Relaxed structures: Y3PdIn5

One point defect at a time was put into Y3PdIn5: In-on-Y antisite; Y-on-In antisite (9-fold site); In vacancy (12-fold site). The perfect cell has 27 atoms. Its lattice was held, and the atoms relaxed.

A neutral In-on-Y antisite in Y3PdIn5 (P31m), 27-atom cell, relaxed in r2SCAN:
27
Lattice="-3.7243 -6.4507 4.4979 7.4486 0 4.4979 -3.7243 6.4507 4.4979" pbc="T T T"
In -0.866 1.5 2.211
In -0.901 -1.532 2.289
In 1.777 0.014 2.289
Y -2.211 -3.858 4.501
Y -2.984 0.048 4.519
Pd 0.006 -0.01 4.513
Y 4.447 -0.014 4.501
Y 1.45 2.608 4.519
In -2.276 3.942 4.476
Pd -3.677 6.369 4.474
Y 1.51 -2.615 4.566
In -3.754 -2.179 6.711
In 3.764 2.162 6.711
In -0.005 -4.314 6.763
In 3.739 -2.153 6.763
In -0.909 -1.551 6.762
In 1.798 0.011 6.762
In -0.867 1.502 6.786
In -3.679 2.187 6.762
In -0.055 4.279 6.762
Y 1.492 -2.585 8.946
Y -3.079 -0.029 8.968
Pd 0.005 -0.009 9.014
Y 1.564 2.652 8.968
In -0.94 -1.541 11.193
In 1.805 0.044 11.193
In -0.879 1.522 11.245

A neutral In-on-Y antisite in Y3PdIn5 (P31m), 27-atom cell, relaxed in PBEsol:
27
Lattice="-3.6925 -6.3955 4.4354 7.3849 0 4.4354 -3.6925 6.3955 4.4354" pbc="T T T"
In -0.861 1.492 2.166
In -0.894 -1.52 2.259
In 1.764 0.015 2.259
Y -2.19 -3.825 4.438
Y 4.407 -0.016 4.438
In -2.233 3.868 4.409
Pd -3.637 6.3 4.41
Y 1.498 -2.594 4.507
Pd 0.004 -0.006 4.452
Y -2.964 0.056 4.454
Y 1.434 2.595 4.454
In -3.722 -2.155 6.606
In 3.727 2.146 6.606
In -0.007 -4.277 6.672
In 3.707 -2.132 6.672
In -0.904 -1.538 6.668
In 1.784 0.014 6.668
In -0.863 1.495 6.696
In -3.648 2.17 6.677
In -0.055 4.244 6.677
Y 1.479 -2.561 8.82
Y -3.056 -0.03 8.848
Y 1.554 2.632 8.848
Pd 0.003 -0.005 8.889
In -0.935 -1.53 11.037
In 1.792 0.045 11.037
In -0.874 1.514 11.097

A neutral Y-on-In antisite (9-fold site) in Y3PdIn5 (P31m), 27-atom cell, relaxed in r2SCAN:
{"group": "R3", "cell": {"a": 12.901, "c": 13.494}, "sites": [["In", "3a", 0, 0, 0.4957], ["In", "3a", 0, 0, 0.8386], ["In", "9b", 0.0004, 0.6691, 0.1665], ["In", "9b", 0.0762, 0.4883, 0.8333], ["In", "9b", 0.0782, 0.2515, 0.8349], ["In", "9b", 0.0783, 0.2527, 0.4984], ["Pd", "9b", 0.0008, 0.3266, 0.6669], ["Y", "3a", 0, 0, 0.1666], ["Y", "9b", 0.195, 0.1339, 0.6666], ["Y", "9b", 0.1966, 0.7371, 0.664], ["Y", "9b", 0.1976, 0.7368, 0.0024]]}

A neutral Y-on-In antisite (9-fold site) in Y3PdIn5 (P31m), 27-atom cell, relaxed in PBEsol:
{"group": "R3", "cell": {"a": 12.791, "c": 13.306}, "sites": [["In", "3a", 0, 0, 0.4954], ["In", "3a", 0, 0, 0.8393], ["In", "9b", 0.0007, 0.6684, 0.1666], ["In", "9b", 0.076, 0.4888, 0.8329], ["In", "9b", 0.0787, 0.2517, 0.8352], ["In", "9b", 0.0787, 0.2524, 0.4982], ["Pd", "9b", 0.0008, 0.3271, 0.6667], ["Y", "3a", 0, 0, 0.1668], ["Y", "9b", 0.1945, 0.1335, 0.6668], ["Y", "9b", 0.1965, 0.7364, 0.6649], ["Y", "9b", 0.1973, 0.7356, 0.0014]]}

A neutral In vacancy (12-fold site) in Y3PdIn5 (P31m), 27-atom cell, relaxed in r2SCAN:
26
Lattice="-3.7243 -6.4507 4.4979 7.4486 0 4.4979 -3.7243 6.4507 4.4979" pbc="T T T"
In -0.899 -1.399 2.251
In 1.661 0.079 2.251
Pd -3.663 6.344 4.427
Y -2.253 -3.879 4.491
Y 1.498 -2.595 4.513
Y -2.962 -0.011 4.541
Y 4.486 0.011 4.491
Y 1.491 2.56 4.541
Y -2.23 3.862 4.504
Pd 0.054 -0.093 4.563
In -0.021 -4.299 6.738
In 3.734 -2.131 6.738
In -0.909 1.574 6.702
In -3.782 -2.334 6.753
In -0.943 -1.531 6.796
In 1.798 0.051 6.796
In 3.912 2.109 6.753
In -3.757 2.216 6.751
In -0.041 4.362 6.751
Y 1.487 -2.576 8.97
Y -3.031 0 8.962
Pd -0.025 0.044 9.001
Y 1.515 2.625 8.962
In -0.903 -1.596 11.191
In 1.834 -0.016 11.191
In -0.882 1.528 11.295

A neutral In vacancy (12-fold site) in Y3PdIn5 (P31m), 27-atom cell, relaxed in PBEsol:
26
Lattice="-3.6925 -6.3955 4.4354 7.3849 0 4.4354 -3.6925 6.3955 4.4354" pbc="T T T"
In -0.9 -1.384 2.221
In 1.649 0.087 2.221
Y -2.232 -3.842 4.421
Y 1.483 -2.568 4.447
Y 4.443 0.012 4.421
Pd 0.041 -0.072 4.498
Y -2.946 -0.022 4.487
Y 1.492 2.54 4.487
Y -2.214 3.835 4.459
In -0.019 -4.262 6.638
In 3.701 -2.115 6.638
In -0.901 1.56 6.617
In -3.764 -2.345 6.665
In -0.945 -1.525 6.7
In 1.793 0.056 6.7
In 3.913 2.087 6.665
In -3.725 2.196 6.659
In -0.039 4.323 6.659
Y 1.476 -2.556 8.833
Y -3.011 -0.005 8.836
Y 1.51 2.605 8.836
Pd -0.023 0.041 8.872
In -0.889 -1.588 11.036
In 1.82 -0.024 11.036
In -0.878 1.52 11.125
Pd 0.051 -0.088 13.238
